Relaxed surfaces of Sc2Mg3Si3 (P63/mcm)

Miller indices refer to the conventional cell with roughly a = 7.8 Å, c = 5.7 Å. A slab's termination, or an adsorbate's site, needn't be the most stable one. Unless it was free, the lattice is the bulk crystal's, which may come from another functional.

A (10-12) slab (24 Mg, 16 Sc and 24 Si atoms), relaxed in r2SCAN:
64
Lattice="7.6686 0 0 0 14.6598 0 0 0 25.4979" pbc="T T F"
Si 6.274 1.738 7.599
Si 5.229 9.068 7.599
Sc 7.559 3.996 8.094
Sc 3.944 11.325 8.094
Mg 0.975 0.898 8.211
Mg 2.86 8.227 8.211
Si 0.809 6.6 8.432
Si 3.025 13.93 8.432
Mg 5.761 6.789 8.773
Mg 5.742 14.119 8.773
Sc 3.971 1.901 8.947
Sc 7.532 9.231 8.947
Mg 2.842 5.304 9.544
Mg 0.992 12.633 9.544
Si 5.319 4.322 9.626
Si 6.184 11.652 9.626
Si 1.57 2.944 10.022
Si 2.264 10.273 10.022
Mg 6.725 2.175 10.541
Mg 4.778 9.505 10.541
Sc 0.01 5.318 10.887
Sc 3.824 12.648 10.887
Si 4.731 0.648 11.377
Mg 1.988 0.712 11.429
Mg 1.846 8.041 11.429
Si 6.772 7.978 11.377
Sc 3.847 3.285 11.802
Sc 7.656 10.615 11.802
Mg 4.824 6.343 11.908
Mg 6.679 13.673 11.908
Si 2.369 5.652 12.416
Si 1.465 12.981 12.416
Si 6.203 4.304 13.082
Si 5.3 11.634 13.082
Mg 0.99 3.612 13.59
Mg 2.845 10.942 13.59
Sc 0.013 6.67 13.696
Sc 3.822 14 13.696
Mg 5.681 1.914 14.069
Si 2.937 1.978 14.121
Mg 5.822 9.244 14.069
Si 0.897 9.308 14.121
Sc 3.844 4.637 14.611
Sc 7.659 11.967 14.611
Mg 0.943 0.45 14.957
Mg 2.891 7.78 14.957
Si 5.404 7.012 15.476
Si 6.099 14.342 15.476
Si 1.485 5.634 15.871
Si 2.35 12.964 15.871
Mg 6.676 4.652 15.954
Mg 4.826 11.982 15.954
Sc 3.698 0.724 16.551
Sc 0.137 8.054 16.551
Mg 1.927 3.166 16.725
Mg 1.907 10.496 16.725
Si 4.644 3.355 17.066
Si 6.859 10.685 17.066
Mg 6.694 1.728 17.287
Mg 4.809 9.058 17.287
Sc 3.725 5.96 17.404
Sc 0.109 13.29 17.404
Si 1.395 0.887 17.899
Si 2.44 8.217 17.899

A (0001) slab (12 Mg, 8 Sc and 12 Si atoms), relaxed in r2SCAN:
32
Lattice="7.6686 0 0 -3.8343 6.6412 0 0 0 27.3078" pbc="T T F"
Sc 0 4.427 7.676
Si -1.426 2.582 8.932
Si 2.311 4.115 8.932
Si -0.885 6.585 8.932
Mg 5.666 0.02 9.269
Mg 1.019 1.724 9.269
Mg 4.818 4.897 9.269
Sc 3.834 2.214 10.391
Sc 0 4.427 10.634
Si 4.72 0.02 12.104
Si 1.492 2.544 12.104
Si 5.292 4.077 12.104
Mg -0.992 1.738 12.184
Mg 2.824 4.913 12.184
Mg -1.833 6.631 12.184
Sc 3.834 2.214 13.599
Sc 0 4.427 13.709
Mg 5.667 0.011 15.124
Mg 1.01 1.728 15.124
Mg 4.826 4.903 15.124
Si -1.457 2.564 15.204
Si 2.343 4.097 15.204
Si -0.885 6.621 15.204
Sc 3.834 2.214 16.674
Sc 0 4.427 16.917
Mg -0.984 1.744 18.039
Mg 2.816 4.917 18.039
Mg -1.832 6.621 18.039
Si 4.72 0.056 18.375
Si 1.523 2.526 18.375
Si 5.26 4.059 18.375
Sc 3.834 2.214 19.632

A (11-22) slab (30 Mg, 20 Sc and 30 Si atoms), relaxed in r2SCAN:
80
Lattice="9.8638 0 0 0 13.2823 0 0 0 25.8527" pbc="T T F"
Si 0.036 0 7.601
Si 8.635 4.077 7.834
Si 8.635 9.205 7.834
Mg 4.362 1.567 7.881
Mg 4.362 11.715 7.881
Sc 0.942 2.497 8.023
Sc 0.942 10.786 8.023
Sc 5.963 4.366 8.157
Sc 5.963 8.916 8.157
Si 3.243 4.027 8.313
Mg 8.575 6.641 8.322
Si 3.243 9.255 8.313
Mg 3.646 6.641 8.513
Si 2.274 0 8.565
Mg 8.002 1.664 8.886
Mg 8.002 11.618 8.886
Si 6.163 6.641 9.665
Mg 1.24 4.96 9.861
Mg 1.24 8.322 9.861
Si 5.763 2.515 10.185
Si 5.763 10.767 10.185
Sc 7.876 4.448 10.541
Sc 7.876 8.834 10.541
Mg 0.501 0 10.554
Sc 2.896 2.198 10.561
Sc 2.896 11.085 10.561
Si 0.187 2.616 10.799
Si 0.187 10.666 10.799
Mg 5.72 0 10.861
Mg 4.739 4.906 11.096
Mg 4.739 8.376 11.096
Si 9.542 6.641 11.188
Si 3.265 0 12.261
Mg 8.138 1.727 12.348
Mg 8.138 11.555 12.348
Mg 2.234 6.641 12.604
Si 2.839 4.087 12.689
Si 2.839 9.195 12.689
Sc 4.932 2.247 12.926
Sc 0 4.398 12.926
Sc 0 8.884 12.926
Sc 4.932 11.035 12.926
Si 7.025 4.087 13.164
Mg 7.63 6.641 13.249
Si 7.025 9.195 13.164
Mg 1.726 1.727 13.505
Mg 1.726 11.555 13.505
Si 6.599 0 13.592
Si 0.322 6.641 14.665
Mg 5.125 4.906 14.756
Mg 5.125 8.376 14.756
Mg 4.144 0 14.992
Si 9.677 2.616 15.053
Si 9.677 10.666 15.053
Mg 9.363 0 15.299
Sc 6.968 2.198 15.291
Sc 1.988 4.448 15.311
Sc 1.988 8.834 15.311
Sc 6.968 11.085 15.291
Si 4.1 2.515 15.668
Si 4.1 10.767 15.668
Mg 8.624 4.96 15.991
Mg 8.624 8.322 15.991
Si 3.701 6.641 16.188
Mg 1.862 1.664 16.966
Mg 1.862 11.618 16.966
Si 7.59 0 17.288
Mg 6.217 6.641 17.34
Si 6.621 4.027 17.539
Mg 1.289 6.641 17.53
Si 6.621 9.255 17.539
Sc 3.901 4.366 17.696
Sc 3.901 8.916 17.696
Sc 8.922 2.497 17.83
Sc 8.922 10.786 17.83
Mg 5.502 1.567 17.972
Si 1.229 4.077 18.019
Si 1.229 9.205 18.019
Mg 5.502 11.715 17.972
Si 9.828 0 18.252

A (10-13) slab (36 Mg, 24 Sc and 36 Si atoms), relaxed in r2SCAN with the first 36 atoms held:
96
Lattice="7.6686 0 0 3.8343 20.8671 0 0 0 27.4049" pbc="T T F"
Si 6.191 16.509 11.461
Mg 2.835 5.15 11.749
Mg 8.668 15.717 11.707
Si 5.312 4.358 11.995
Sc 7.669 9.377 12.057
Si 2.956 14.065 12.222
Mg 5.67 14.065 12.222
Si 1.478 2.905 12.448
Sc 7.669 18.753 12.386
Mg 6.669 2.113 12.694
Mg 8.668 12.413 12.736
Si 6.191 11.621 12.983
Sc 3.834 16.64 13.044
Mg 1.998 0.461 13.209
Si 4.713 0.461 13.209
Sc 7.669 5.149 13.373
Si 2.356 10.168 13.435
Mg 4.833 9.377 13.682
Mg 10.504 19.676 13.723
Sc 3.834 3.036 14.032
Si 5.312 18.884 13.97
Mg 1.836 7.724 14.196
Si 6.79 7.724 14.196
Sc 3.834 12.413 14.361
Si 9.146 17.431 14.422
Mg 4.833 6.072 14.711
Mg 6.669 16.64 14.669
Si 2.356 5.28 14.957
Sc 7.669 10.299 15.019
Si 4.713 14.987 15.183
Mg 9.667 14.987 15.183
Sc 7.669 19.676 15.348
Si 6.191 3.827 15.41
Mg 0.999 3.036 15.656
Mg 6.669 13.335 15.698
Si 9.146 12.543 15.944
Sc 7.68 3.429 7.643
Si 2.221 8.798 7.921
Si 6.732 5.883 8.074
Mg 4.588 7.485 8.428
Sc 4.033 10.68 8.459
Mg 1.799 6.107 8.651
Si 9.123 15.694 8.703
Si 2.288 3.546 9.024
Mg 4.8 4.355 9.05
Sc 7.534 8.293 9.111
Si 4.741 13.148 9.202
Mg 6.786 14.764 9.266
Si 6.244 2.021 9.372
Mg 9.642 13.216 9.479
Sc 7.768 17.814 9.505
Si 9.255 10.482 9.695
Mg 1.028 1.29 9.985
Sc 3.761 15.655 10.049
Mg 6.777 11.666 10.087
Si 6.82 20.343 10.195
Si 5.37 9.309 10.381
Sc 7.625 4.314 10.474
Mg 9.557 20.541 10.52
Sc 3.856 2.088 10.912
Mg 2.862 8.471 10.925
Si 10.043 17.963 11.007
Mg 4.832 18.905 11.075
Si 8.502 6.828 11.289
Sc 3.821 11.494 11.414
Mg 5.756 6.892 11.491
Mg 5.747 1.294 15.914
Sc 3.847 17.559 15.991
Si 3.001 1.357 16.116
Mg 2.837 10.147 16.33
Si 5.294 11.09 16.398
Sc 7.646 6.097 16.492
Mg 4.807 20.581 16.48
Sc 3.878 3.872 16.931
Mg 5.78 8.512 16.884
Si 9.967 19.743 17.024
Si 8.518 8.709 17.21
Mg 8.56 17.386 17.318
Mg 2.806 6.896 17.42
Sc 3.908 13.398 17.356
Si 6.082 18.57 17.71
Sc 7.569 11.238 17.9
Mg 5.695 15.837 17.925
Si 5.259 6.165 18.033
Mg 8.551 14.288 18.139
Si 2.928 15.905 18.203
Sc 7.803 20.759 18.294
Mg 6.703 3.831 18.355
Si 1.547 4.639 18.381
Si 6.214 13.358 18.702
Mg 2.035 2.078 18.754
Sc 3.635 18.373 18.946
Mg 6.915 0.7 18.977
Si 4.771 2.302 19.331
Si 5.448 20.254 19.484
Sc 3.823 4.756 19.762
